Relaxed structures: C2/m TaSb2(001) on Pm-3m Ti3InN(110)

4 cells of TaSb2(001) on 3 of Ti3InN(110), with [010] along [1-11]; the film is strained by −0.1% and −1.5% in the plane and +0.6% along its normal. The learned potential PET-MAD placed the film on the substrate, for up to three pairs of terminations. DFT then relaxed up to 6 Å on each side of the interface, with the rest of the substrate held and the rest of the film rigid, and the same atoms of each slab alone.

The interface (12 In, 12 N, 32 Sb, 16 Ta and 36 Ti atoms), relaxed in r2SCAN+rVV10:
108
Lattice="4.1785 5.9093 0 -8.3571 5.9093 0 0 0 38.4" pbc="T T F"
Ti -0.002 2.954 6.884
Ti -4.181 8.863 6.884
Ti -0.002 8.863 6.884
In 0 0.007 7.019
In -4.178 5.917 7.019
In 0 5.917 7.019
N -2.079 2.957 7.129
N -6.258 8.866 7.129
N -2.079 8.866 7.129
Ti -6.267 4.491 8.354
Ti -2.089 4.491 8.354
Ti 2.09 4.491 8.354
Ti -6.27 7.334 8.353
Ti -2.092 7.334 8.353
Ti 2.087 7.334 8.353
In -4.177 2.955 9.9
In 0.002 2.955 9.9
N -6.274 5.912 9.891
Ti -4.186 5.906 9.875
N -2.095 5.912 9.891
Ti -0.007 5.906 9.875
N 2.083 5.912 9.891
Ti 4.171 5.906 9.875
In -4.177 8.865 9.9
Ti -6.267 4.443 11.368
Ti -2.089 4.443 11.368
Ti 2.09 4.443 11.368
Ti -6.266 7.375 11.373
Ti -2.087 7.375 11.373
Ti 2.091 7.375 11.373
Ti -0.013 2.946 12.775
Ti -4.165 2.966 12.85
N -2.091 2.956 12.832
In -4.192 5.933 12.837
In 0.019 5.923 12.833
N -6.269 8.841 12.845
N -2.09 8.901 12.854
In -4.175 11.768 12.862
Ti -4.178 8.842 12.99
Ti -2.07 4.529 14.218
Ti -2.049 1.462 14.293
Ti 2.033 4.375 14.319
Ti -6.388 7.327 14.306
Ti -2 7.469 14.327
Ti -1.972 10.257 14.44
In -0.149 3.012 15.687
Ti -4.118 6.089 15.69
N -6.186 5.87 15.822
N 2.122 5.852 15.768
N -2.057 6.027 15.751
Ti 0.042 6.048 15.777
Ti -4.158 11.537 15.819
In -3.962 3.026 16.001
In -4.311 8.807 16.219
Ti -6.909 7.239 17.122
Ti 1.837 4.363 17.179
Ti -1.921 4.66 17.154
Ti -1.98 7.573 17.178
Ti 2.28 7.167 17.331
Ti -5.615 4.938 17.556
Ta -3.837 10.558 18.799
Ta -0.254 6.226 18.914
Ta -5.472 7.787 19.093
Ta -2.744 3.049 19.233
Sb -3.254 5.915 19.333
Sb -0.141 1.536 19.538
Sb -1.343 8.836 19.611
Sb 1.866 4.522 19.791
Sb -6.178 5.74 21.075
Sb -0.953 4.261 21.168
Sb -4.063 8.744 21.292
Sb 1.112 7.195 21.38
Ta -3.793 4.066 21.726
Ta -1.702 6.961 21.748
Ta 1.426 2.541 21.768
Ta 3.589 5.556 21.753
Sb -0.359 1.614 23.758
Sb 1.73 4.569 23.758
Sb -3.493 6.046 23.758
Sb -1.403 9.001 23.758
Sb -2.571 3.216 24.251
Sb -0.481 6.17 24.251
Sb -5.705 7.648 24.251
Sb -3.615 10.602 24.251
Ta -2.26 5.203 26.246
Ta -7.483 6.681 26.246
Ta -0.17 8.158 26.246
Ta -5.394 9.635 26.246
Sb 0.107 3.499 26.816
Sb -5.116 4.977 26.816
Sb 2.196 6.454 26.816
Sb -3.027 7.931 26.816
Sb -2.742 3.317 28.452
Sb -0.653 6.271 28.452
Sb -5.876 7.749 28.452
Sb -3.786 10.703 28.452
Ta -0.368 1.631 28.982
Ta 1.721 4.585 28.982
Ta -3.502 6.062 28.982
Ta -1.413 9.017 28.982
Sb -0.127 3.678 30.998
Sb -5.35 5.155 30.998
Sb 1.963 6.633 30.998
Sb -3.261 8.11 30.998
Sb 0.613 0.943 31.669
Sb 2.703 3.897 31.669
Sb -2.521 5.375 31.669
Sb -0.431 8.329 31.669

The strained slab of C2/m TaSb2(001) alone (32 Sb and 16 Ta atoms), relaxed in r2SCAN+rVV10:
48
Lattice="4.1785 5.9093 0 -8.3571 5.9093 0 0 0 25.6" pbc="T T F"
Sb -0.348 1.633 6.553
Sb 1.741 4.588 6.553
Sb -3.482 6.065 6.553
Sb -1.393 9.02 6.553
Ta -2.778 3.352 6.657
Ta -0.689 6.307 6.657
Ta -5.912 7.784 6.657
Ta -3.823 10.739 6.657
Sb -1.006 4.315 8.575
Sb -6.229 5.793 8.575
Sb 1.084 7.27 8.575
Sb -4.14 8.747 8.575
Ta 1.36 2.641 8.996
Ta -3.864 4.118 8.996
Ta 3.449 5.596 8.996
Ta -1.774 7.073 8.996
Sb -0.435 1.681 11.058
Sb 1.655 4.636 11.058
Sb -3.568 6.113 11.058
Sb -1.479 9.068 11.058
Sb -2.647 3.282 11.551
Sb -0.557 6.237 11.551
Sb -5.781 7.714 11.551
Sb -3.691 10.669 11.551
Ta -2.336 5.27 13.546
Ta -7.559 6.747 13.546
Ta -0.246 8.225 13.546
Ta -5.47 9.702 13.546
Sb 0.031 3.566 14.117
Sb -5.192 5.043 14.117
Sb 2.12 6.521 14.117
Sb -3.103 7.998 14.117
Sb -2.818 3.383 15.753
Sb -0.728 6.338 15.753
Sb -5.952 7.815 15.753
Sb -3.862 10.77 15.753
Ta -0.444 1.697 16.282
Ta 1.645 4.652 16.282
Ta -3.578 6.129 16.282
Ta -1.489 9.084 16.282
Sb -0.203 3.744 18.298
Sb -5.426 5.222 18.298
Sb 1.887 6.699 18.298
Sb -3.337 8.176 18.298
Sb 0.538 1.009 18.969
Sb 2.627 3.964 18.969
Sb -2.596 5.441 18.969
Sb -0.507 8.396 18.969

The interface (12 In, 12 N, 32 Sb, 16 Ta and 36 Ti atoms), relaxed in r2SCAN+rVV10:
108
Lattice="4.1785 5.9093 0 -8.3571 5.9093 0 0 0 38.4" pbc="T T F"
Ti -0.002 2.954 6.529
Ti -4.181 8.863 6.529
Ti -0.002 8.863 6.529
In 0 0.007 6.664
In -4.178 5.917 6.664
In 0 5.917 6.664
N -2.079 2.957 6.774
N -6.258 8.866 6.774
N -2.079 8.866 6.774
Ti -6.267 4.491 7.999
Ti -2.089 4.491 7.999
Ti 2.09 4.491 7.999
Ti -6.27 7.334 7.998
Ti -2.092 7.334 7.998
Ti 2.087 7.334 7.998
In -4.177 2.955 9.546
In 0.002 2.955 9.546
N -6.274 5.912 9.536
Ti -4.186 5.906 9.521
N -2.095 5.912 9.536
Ti -0.007 5.906 9.521
N 2.083 5.912 9.536
Ti 4.171 5.906 9.521
In -4.177 8.865 9.546
Ti -6.267 4.443 11.014
Ti -2.089 4.443 11.014
Ti 2.09 4.443 11.014
Ti -6.266 7.375 11.018
Ti -2.087 7.375 11.018
Ti 2.091 7.375 11.018
Ti -4.149 8.852 12.447
N -2.095 2.941 12.527
Ti -0.02 2.933 12.533
N 2.09 3.027 12.487
In -4.127 5.906 12.46
In 0.008 5.867 12.528
In 4.151 5.905 12.474
N -2.059 8.817 12.488
Ti 0.017 8.848 12.467
Ti -6.221 7.401 13.816
Ti -6.2 4.443 13.862
Ti -1.997 7.319 14.012
Ti 1.978 7.357 14.03
Ti -2.116 4.403 14.056
Ti 2.137 4.381 14.108
Ti 0.02 0.118 15.321
N -6.224 5.997 15.274
Ti -4.094 5.964 15.341
In -4.001 8.886 15.382
In -0.106 2.943 15.503
N 2.094 5.903 15.544
In -0.013 8.847 15.518
Ti -0.002 5.743 15.562
N -2.059 5.851 15.599
Ti -6.147 7.581 16.536
Ti -6.132 4.571 16.683
Ti 2.675 4.617 17.072
Ti 1.681 7.237 17.096
Ti -1.867 7.171 17.18
Ti -2.398 4.535 17.266
Sb 0.006 0.905 18.028
Sb 0.161 4.974 18.217
Sb -4.537 6.1 18.178
Sb -3.367 9.264 18.503
Ta 2.166 5.756 20.02
Ta 0.038 2.741 20.076
Ta -5.247 4.17 20.105
Ta -3.106 7.153 20.228
Sb -0.25 7.387 20.493
Sb -2.384 4.347 20.558
Sb -5.552 8.833 20.666
Sb -7.513 5.836 20.8
Sb -1.597 1.647 22.206
Sb 0.513 4.625 22.211
Sb -4.716 6.058 22.292
Sb -2.623 9.021 22.323
Ta 1.216 1.897 22.827
Ta -3.986 3.313 22.789
Ta 3.314 4.795 22.805
Ta -1.857 6.277 22.762
Sb -2.192 4.27 24.811
Sb -7.415 5.747 24.811
Sb -0.102 7.224 24.811
Sb -5.325 8.702 24.811
Sb 0.055 2.718 25.303
Sb -5.168 4.195 25.303
Sb 2.145 5.673 25.303
Sb -3.079 7.15 25.303
Ta -0.261 0.716 27.313
Ta 1.828 3.67 27.313
Ta -3.395 5.147 27.313
Ta -1.306 8.102 27.313
Sb -2.618 2.384 27.776
Sb -0.528 5.338 27.776
Sb -5.751 6.816 27.776
Sb -3.662 9.771 27.776
Sb 0.156 2.637 29.563
Sb -5.067 4.114 29.563
Sb 2.246 5.591 29.563
Sb -2.978 7.069 29.563
Ta -2.163 4.278 29.858
Ta -7.386 5.755 29.858
Ta -0.073 7.232 29.858
Ta -5.297 8.71 29.858
Sb -3.484 2.995 31.94
Sb -1.395 5.95 31.94
Sb -6.619 7.427 31.94
Sb -4.529 10.382 31.94

The strained slab of C2/m TaSb2(001) alone (32 Sb and 16 Ta atoms), relaxed in r2SCAN+rVV10:
48
Lattice="4.1785 5.9093 0 -8.3571 5.9093 0 0 0 26.88" pbc="T T F"
Sb -0.575 0.9 6.58
Sb 0.225 4.783 6.595
Sb -3.643 5.421 6.581
Sb -2.862 9.283 6.595
Ta 0.139 2.804 8.505
Ta -5.201 4.115 8.505
Ta 2.038 5.622 8.511
Ta -3.047 7.296 8.51
Sb -2.258 4.379 8.969
Sb -7.485 5.849 8.967
Sb -0.22 7.356 9.007
Sb -5.434 8.845 9.008
Sb -1.554 1.663 10.611
Sb -4.69 6.093 10.611
Sb 0.529 4.608 10.715
Sb -2.593 9.057 10.715
Ta 3.364 4.827 11.143
Ta -1.856 6.309 11.143
Ta 1.27 1.88 11.161
Ta -3.954 3.355 11.161
Sb -2.157 4.29 13.171
Sb -7.38 5.768 13.171
Sb -0.068 7.245 13.171
Sb -5.291 8.722 13.171
Sb 0.09 2.738 13.664
Sb -5.133 4.216 13.664
Sb 2.179 5.693 13.664
Sb -3.044 7.17 13.664
Ta -0.226 0.736 15.674
Ta 1.863 3.691 15.674
Ta -3.36 5.168 15.674
Ta -1.271 8.123 15.674
Sb -2.583 2.404 16.137
Sb -0.493 5.359 16.137
Sb -5.717 6.836 16.137
Sb -3.627 9.791 16.137
Sb 0.191 2.657 17.924
Sb -5.032 4.135 17.924
Sb 2.28 5.612 17.924
Sb -2.943 7.089 17.924
Ta -2.128 4.298 18.219
Ta -7.351 5.775 18.219
Ta -0.039 7.253 18.219
Ta -5.262 8.73 18.219
Sb -3.45 3.015 20.301
Sb -1.361 5.97 20.301
Sb -6.584 7.447 20.301
Sb -4.495 10.402 20.301

The interface (12 In, 12 N, 32 Sb, 16 Ta and 36 Ti atoms), relaxed in r2SCAN+rVV10:
108
Lattice="4.1785 5.9093 0 -8.3571 5.9093 0 0 0 38.4" pbc="T T F"
Ti -6.272 7.314 6.603
Ti -2.093 7.314 6.603
Ti 2.086 7.314 6.603
In -0.001 2.868 7.726
N -6.271 5.819 7.73
N -2.093 5.819 7.73
N 2.086 5.819 7.73
In -4.18 8.777 7.726
In -0.001 8.777 7.726
Ti -4.181 5.785 7.765
Ti -0.003 5.785 7.765
Ti -4.181 11.694 7.765
Ti -2.092 4.335 9.089
Ti 2.087 4.335 9.089
Ti -2.092 10.244 9.089
Ti -6.267 7.332 9.278
Ti -2.088 7.332 9.278
Ti 2.09 7.332 9.278
Ti -0.004 2.927 10.676
N -2.093 2.97 10.68
N 2.086 2.97 10.68
In -4.179 5.87 10.684
In -0.001 5.87 10.684
Ti -4.183 8.836 10.676
Ti -0.004 8.836 10.676
N -2.093 8.879 10.68
In -4.179 11.78 10.684
Ti -2.089 1.477 12.139
Ti -6.268 4.432 12.139
Ti -2.089 4.432 12.139
Ti 2.089 4.432 12.139
Ti -6.268 7.387 12.139
Ti -2.089 7.387 12.139
Ti -4.173 11.769 13.548
In -0.024 2.876 13.632
N -6.259 5.821 13.637
Ti -4.166 5.866 13.638
Ti -0.028 5.885 13.564
N 2.072 5.912 13.603
In -4.13 8.785 13.649
N -2.095 5.932 13.666
In -0.007 8.81 13.675
Ti 2.082 4.285 14.86
Ti -2.064 4.352 15.023
Ti -2.064 10.169 15.134
Ti -6.24 7.165 15.174
Ti 1.979 7.219 15.228
Ti -1.987 7.273 15.325
In 4.147 5.866 16.378
N -6.197 8.748 16.373
N -2.091 2.863 16.451
In -4.131 5.764 16.604
Ti 0.063 2.73 16.698
In 0.034 5.798 16.682
Ti -4.115 8.64 16.664
N -2.081 8.832 16.87
Ti -0.033 8.784 16.99
Ti 2.25 4.403 17.52
Ti -1.922 4.165 17.862
Ti -6.561 4.708 18.017
Ta -2.161 8.153 18.965
Ta -1.076 0.82 19.217
Ta 0.637 3.768 19.415
Ta -4.217 5.248 19.376
Sb -6.71 6.982 19.744
Sb 0.663 8.361 19.698
Sb -4.647 9.8 19.714
Sb -1.459 5.562 20.025
Sb -1.791 10.046 21.328
Sb 1.4 5.654 21.418
Sb -3.819 7.163 21.428
Sb -0.743 2.629 21.537
Ta -4.161 11.75 21.918
Ta -3.147 4.341 21.981
Ta -0.999 7.405 21.991
Ta -6.237 8.781 21.954
Sb -1.319 5.316 23.969
Sb -6.542 6.794 23.969
Sb 0.77 8.271 23.969
Sb -4.453 9.748 23.969
Sb 0.928 3.765 24.461
Sb -4.295 5.242 24.461
Sb 3.017 6.719 24.461
Sb -2.206 8.197 24.461
Ta 0.609 1.766 26.456
Ta 2.699 4.721 26.456
Ta -2.525 6.198 26.456
Ta -0.435 9.153 26.456
Sb -1.786 3.429 27.027
Sb 0.303 6.384 27.027
Sb -4.92 7.861 27.027
Sb -2.831 10.816 27.027
Sb 1.08 3.637 28.663
Sb -4.143 5.115 28.663
Sb 3.17 6.592 28.663
Sb -2.054 8.069 28.663
Ta -1.3 5.313 29.192
Ta -6.524 6.79 29.192
Ta 0.789 8.268 29.192
Ta -4.434 9.745 29.192
Sb -1.54 3.268 31.208
Sb 0.549 6.223 31.208
Sb -4.674 7.7 31.208
Sb -2.585 10.655 31.208
Sb 0.858 1.577 31.879
Sb 2.947 4.532 31.879
Sb -2.276 6.009 31.879
Sb -0.187 8.964 31.879
